Relaxed surfaces of Hg2ReO5 (P-1)

Miller indices refer to the conventional cell with roughly a = 8.0 Å, b = 9.1 Å, c = 9.1 Å, alpha = 114.2°, beta = 90.5°, gamma = 102.1°. A slab's termination, or an adsorbate's site, needn't be the most stable one. Unless it was free, the lattice is the bulk crystal's, which may come from another functional.

A (11-1) slab (24 Hg, 60 O and 12 Re atoms), relaxed in r2SCAN+rVV10:
96
Lattice="9.7803 0 0 3.4183 11.3079 0 0 0 31.4604" pbc="T T F"
O 7.996 0.348 7.738
O 4.68 4.409 7.666
O 4.187 7.012 8.569
Re 4.415 5.356 9.051
Re 7.516 0.849 9.297
O 6.894 2.464 9.256
O 8.324 7.499 9.442
Hg 10.29 8.346 9.675
Hg 6.648 8.588 9.726
Hg 2.99 8.873 9.722
O 4.975 9.7 9.723
O 3.038 4.729 9.899
O 9.715 11.076 9.896
O 5.823 5.282 10.092
O 8.909 0.85 10.361
Hg 8.261 5.821 10.614
Hg 1.596 0.085 10.821
Hg 6.181 3.264 11.634
O 10.668 6.239 11.583
O 7.379 10.478 11.598
Hg 3.736 2.556 11.698
Hg 9.827 3.001 11.713
O 3.587 7.07 11.733
O 1.709 1.848 11.825
O 8.167 4.142 11.78
O 9.819 9.078 12.112
O 7.087 7.487 12.255
O 3.265 10.147 12.491
Re 2.315 6.253 12.565
Re 8.698 10.241 12.709
O 6.059 0.446 12.979
O 2.742 4.611 12.957
O 8.903 1.343 13.549
O 5.536 5.468 13.473
Re 6.336 6.969 13.738
Re 12.691 10.997 13.947
O 11.748 7.076 14.043
O 8.044 9.68 14.223
O 5.202 8.143 14.284
O 3.434 1.809 14.509
O 9.855 4.087 14.649
Hg 5.403 2.665 14.719
Hg 1.744 2.927 14.762
O 11.385 10.232 14.777
Hg 7.837 3.375 14.86
O 7.538 6.712 14.973
O 4.318 10.987 14.963
Hg 3.349 0.152 15.73
Hg 9.949 5.806 15.73
O 5.799 0.625 16.498
O 2.579 4.899 16.487
Hg 12.061 8.236 16.601
O 8.513 1.379 16.683
Hg 8.373 8.684 16.698
Hg 4.714 8.946 16.742
O 10.042 7.524 16.811
O 6.683 9.802 16.951
O 2.073 1.931 17.238
O 4.915 3.468 17.177
O 8.149 4.535 17.418
Re 7.207 0.614 17.513
Re 3.781 4.643 17.722
O 10.995 10.269 17.911
O 4.581 6.144 17.988
O 7.375 7 18.504
O 4.059 11.165 18.481
Re 1.419 1.37 18.751
Re 7.802 5.358 18.896
O 6.852 1.465 18.969
O 3.03 4.125 19.205
O 10.079 2.534 19.348
O 8.408 9.763 19.635
O 6.53 4.541 19.728
O 11.731 7.469 19.681
Hg 10.071 8.61 19.748
Hg 3.936 8.348 19.826
Hg 6.381 9.056 19.763
O 2.738 1.134 19.862
O 9.23 5.373 19.877
Hg 5.102 0.218 20.64
Hg 1.856 5.79 20.847
O 10.988 10.761 21.099
O 4.294 6.329 21.369
O 0.402 0.535 21.564
O 7.079 6.882 21.561
O 5.142 1.911 21.737
Hg 7.127 2.738 21.739
Hg 3.469 3.023 21.735
Hg 9.607 3.265 21.786
O 1.793 4.112 22.018
O 3.223 9.147 22.204
Re 12.382 10.762 22.164
Re 5.702 6.255 22.409
O 5.93 4.6 22.892
O 11.902 11.264 23.723
O 5.437 7.202 23.795

A (110) slab (24 Hg, 60 O and 12 Re atoms), relaxed in r2SCAN+rVV10 with the first 48 atoms held:
96
Lattice="8.9732 0 0 3.5379 12.4831 0 0 0 30.6544" pbc="T T F"
Re 10.823 9.269 11.766
O 6.721 7.895 12.04
Re 1.323 4.044 12.228
O 6.531 4.34 12.212
O 9.278 2.635 12.269
O 2.986 3.619 12.414
O 9.248 9.619 12.424
Hg 5.595 11.649 12.659
Hg 6.691 2.396 12.788
O 3.057 9.904 12.818
O 7.058 0.421 13.125
O 9.803 5.111 13.491
Hg 7.069 5.713 13.604
Hg 8.838 11.955 13.604
O 4.334 6.315 13.716
O 7.08 11.005 14.082
O 2.107 1.522 14.39
Hg 7.446 9.03 14.419
Hg 12.08 12.261 14.549
O 4.889 1.807 14.784
O 11.152 7.807 14.794
O 4.859 8.791 14.938
O 7.607 7.087 14.996
Re 3.841 7.382 14.98
O 7.416 3.532 15.167
Re 3.315 2.157 15.441
O 3.093 3.855 15.609
O 10.012 10.802 15.645
Hg 9.257 6.229 16.074
Hg 4.813 11.174 16.085
O 4.058 6.602 16.514
O 7.439 1.065 16.55
Re 7.217 2.764 16.718
O 3.116 1.389 16.992
O 9.21 8.612 17.221
Re 10.229 10.021 17.18
O 6.463 10.317 17.163
O 5.643 3.114 17.375
O 2.918 9.597 17.365
Hg 1.99 5.143 17.611
Hg 6.623 8.374 17.74
O 8.424 3.398 17.769
O 6.99 6.398 18.077
O 9.736 11.089 18.443
Hg 5.232 5.449 18.555
Hg 7.001 11.69 18.555
O 4.266 12.292 18.668
O 3.474 4.499 19.034
O 10.243 10.759 7.173
Hg 10.421 8.907 7.828
O 10.631 6.926 8.208
Hg 10.678 12.119 8.537
Hg 8.906 5.945 8.688
O 4.488 0.244 8.963
O 7.241 4.925 9.089
Hg 7.579 3.013 9.482
Hg 3.215 6.297 9.548
O 5.544 8.255 9.515
O 8.356 8.306 9.725
O 2.272 1.765 9.803
O 7.678 1.036 9.921
O 4.93 2.807 9.973
Re 3.929 1.389 10.112
O 11.023 10.073 10.239
Re 6.861 8.723 10.512
O 10.102 4.822 10.692
O 6.789 10.428 10.763
Hg 5.017 5.198 10.955
Hg 0.287 0.233 11.153
O 11.048 7.575 11.554
O 4.086 0.733 11.714
Hg 3.787 2.527 19.391
Hg 8.451 5.725 19.55
O 3.988 0.6 19.921
O 10.42 7.451 19.909
O 7.589 1.09 20.034
O 4.244 7.444 20.093
O 7.122 9.551 20.14
Re 0.225 0.48 20.175
O 6.331 4.043 20.381
O 1.324 1.767 20.666
Hg 9.793 3.989 20.885
Re 2.784 7.286 20.997
O 7.009 6.884 21.122
Hg 9.1 12.312 21.185
O 3.769 11.711 21.348
Re 7.04 8.561 21.585
O 2.688 5.731 21.721
Re 6.346 3.469 22.029
Hg 10.481 10.357 22.02
O 5.355 2.035 22.131
O 2.67 8.534 22.231
O 7.992 3.142 22.476
O 5.65 8.945 22.489
O 8.451 8.853 22.542
O 5.7 4.657 23.057

A (20-1) slab (24 Hg, 60 O and 12 Re atoms), relaxed in r2SCAN+rVV10 with the first 38 atoms held:
96
Lattice="8.9356 0 0 0.1132 17.3799 0 0 0 26.9019" pbc="T T F"
O 4.518 16.472 11.449
O 7.859 16.585 11.413
O 3.232 2.493 11.456
O 7.857 10.088 11.875
O 3.344 13.377 11.918
O 6.684 13.489 11.882
O 2.853 10.257 12.363
Hg 1.562 1.985 12.499
Hg 7.301 8.096 12.461
O 0.79 12.512 12.772
Hg 6.347 5.793 12.947
O 0.988 7.3 12.916
O 3.965 7.75 13.034
O 5.689 3.747 13.11
Re 4.64 16.754 13.147
O 2.707 5.035 13.22
Re 2.289 13.245 13.272
O 8.852 4.747 13.44
O 5.858 0.442 13.462
Hg 7.355 2.594 13.451
Hg 7.412 11.284 13.451
Re 3.598 9.323 13.63
O 3.067 0.154 13.682
O 0.085 1.441 13.792
Re 1.247 5.814 13.755
O 1.922 14.819 13.867
O 4.899 15.268 13.986
Hg 8.476 16.776 13.955
O 5.097 10.057 14.13
Hg 4.212 3.204 14.403
Hg 7.522 14.472 14.441
O 3.034 12.312 14.539
O 8.139 9.08 15.02
O 2.544 9.192 14.984
O 6.966 12.48 15.027
O 2.542 2.695 15.446
O 6.964 5.984 15.489
O 1.369 6.096 15.453
O 0.216 6.148 8.063
O 8.515 3.229 8.313
Hg 6.243 17.217 8.501
O 4.228 17.288 8.456
O 8.296 17.161 8.608
Hg 3.54 15.292 9.043
O 6.045 2.294 9.302
O 2.365 7.487 9.27
Hg 2.657 12.935 9.418
O 6.405 14.752 9.351
O 2.108 10.92 9.508
Re 0.86 6.661 9.554
O 7.996 12.397 9.642
Re 7.542 3.126 9.703
O 5.208 12.236 9.82
Hg 3.649 1.231 9.949
Hg 3.807 9.806 9.871
O 0.439 14.83 9.901
Re 8.976 16.472 10.125
O 5.443 8.733 10.166
Re 6.585 13.216 10.18
O 7.171 4.692 10.315
Hg 4.775 6.814 10.334
O 8.694 7.779 10.305
O 1.508 17.28 10.538
O 1.18 5.273 10.563
Hg 0.577 10.47 10.786
O 8.369 2.173 10.914
Hg 3.811 4.516 10.85
O 6.341 3.016 15.988
Hg 1.963 0.673 16.052
Hg 5.31 12.099 16.116
O 4.707 17.295 16.338
O 4.379 5.288 16.364
O 7.538 0.496 16.587
O 6.129 14.79 16.597
Hg 1.112 15.754 16.568
Re 8.238 9.352 16.722
O 0.444 13.836 16.736
Re 5.847 6.097 16.777
Hg 2.125 3.957 16.953
O 5.448 7.739 17.001
Hg 2.08 12.763 17.031
O 0.679 10.333 17.082
Re 7.168 2.063 17.198
O 6.827 10.171 17.26
Re 5.027 15.907 17.348
O 3.779 11.649 17.394
Hg 3.23 9.634 17.484
O 8.664 2.895 17.6
O 8.418 7.817 17.551
O 3.523 15.081 17.632
Hg 2.348 7.277 17.859
O 6.527 5.408 18.294
O 1.66 5.281 18.446
Hg 8.58 5.352 18.401
O 6.195 1.96 18.589
O 5.671 16.42 18.839
